Relaxed surfaces of Li2BaGe (Pmmn)

Miller indices refer to the conventional cell with roughly a = 4.7 Å, b = 6.8 Å, c = 6.3 Å. A slab's termination, or an adsorbate's site, needn't be the most stable one. Unless it was free, the lattice is the bulk crystal's, which may come from another functional.

A (011) slab (6 Ba, 6 Ge and 12 Li atoms), relaxed in r2SCAN:
24
Lattice="4.6905 0 0 0 9.2546 0 0 0 28.3907" pbc="T T F"
Li 3.518 0.132 8.066
Ba 1.173 3.398 8.108
Li 1.173 6.739 9.013
Ge 1.173 0.179 9.409
Ge 3.518 5.104 9.763
Li 3.518 7.702 9.876
Ba 3.518 1.863 11.2
Li 1.173 4.816 11.176
Li 3.518 5.013 12.497
Ba 1.173 7.894 12.615
Ge 1.173 4.532 13.899
Li 1.173 1.823 14.01
Li 3.518 3.073 14.381
Ge 3.518 0.364 14.492
Ba 3.518 6.257 15.776
Li 1.173 9.138 15.894
Li 3.518 0.08 17.215
Ba 1.173 3.033 17.191
Li 1.173 6.449 18.515
Ge 1.173 9.046 18.628
Ge 3.518 4.717 18.982
Li 3.518 7.412 19.377
Ba 3.518 1.498 20.282
Li 1.173 4.764 20.324

A (101) slab (6 Ba, 6 Ge and 12 Li atoms), relaxed in r2SCAN:
24
Lattice="6.7315 0 0 0 7.8953 0 0 0 25.8964" pbc="T T F"
Li 3.457 6.343 8.006
Li 6.64 6.343 8.006
Ba 1.683 1.599 8.397
Ge 1.683 4.791 9.144
Ge 5.049 0.22 9.328
Ba 5.049 3.717 9.717
Li 0.364 6.79 10.517
Li 3.002 6.79 10.517
Li 3.66 1.183 11.637
Li 6.437 1.183 11.637
Ba 1.683 4.146 12.433
Ge 1.683 7.64 12.789
Ge 5.049 3.042 13.108
Ba 5.049 6.536 13.463
Li 0.294 1.604 14.259
Li 3.071 1.604 14.259
Li 3.73 3.891 15.38
Li 6.368 3.891 15.38
Ba 1.683 6.965 16.179
Ge 1.683 2.567 16.568
Ge 5.049 5.891 16.752
Ba 5.049 1.187 17.499
Li 0.091 4.339 17.891
Li 3.275 4.339 17.891

A (010) slab (4 Ba, 4 Ge and 8 Li atoms), relaxed in r2SCAN:
16
Lattice="4.6905 0 0 0 6.3509 0 0 0 28.5998" pbc="T T F"
Li 1.173 5.365 7.994
Ba 1.173 2.377 9.229
Ge 3.518 4.985 9.315
Li 1.173 5.659 10.644
Li 3.518 0.51 11.283
Ge 1.173 1.212 12.591
Ba 3.518 3.732 12.616
Li 3.518 0.546 13.973
Li 1.173 5.805 14.627
Ba 1.173 2.619 15.984
Ge 3.518 5.139 16.009
Li 1.173 5.841 17.317
Li 3.518 0.692 17.956
Ge 1.173 1.366 19.284
Ba 3.518 3.974 19.371
Li 3.518 0.986 20.605
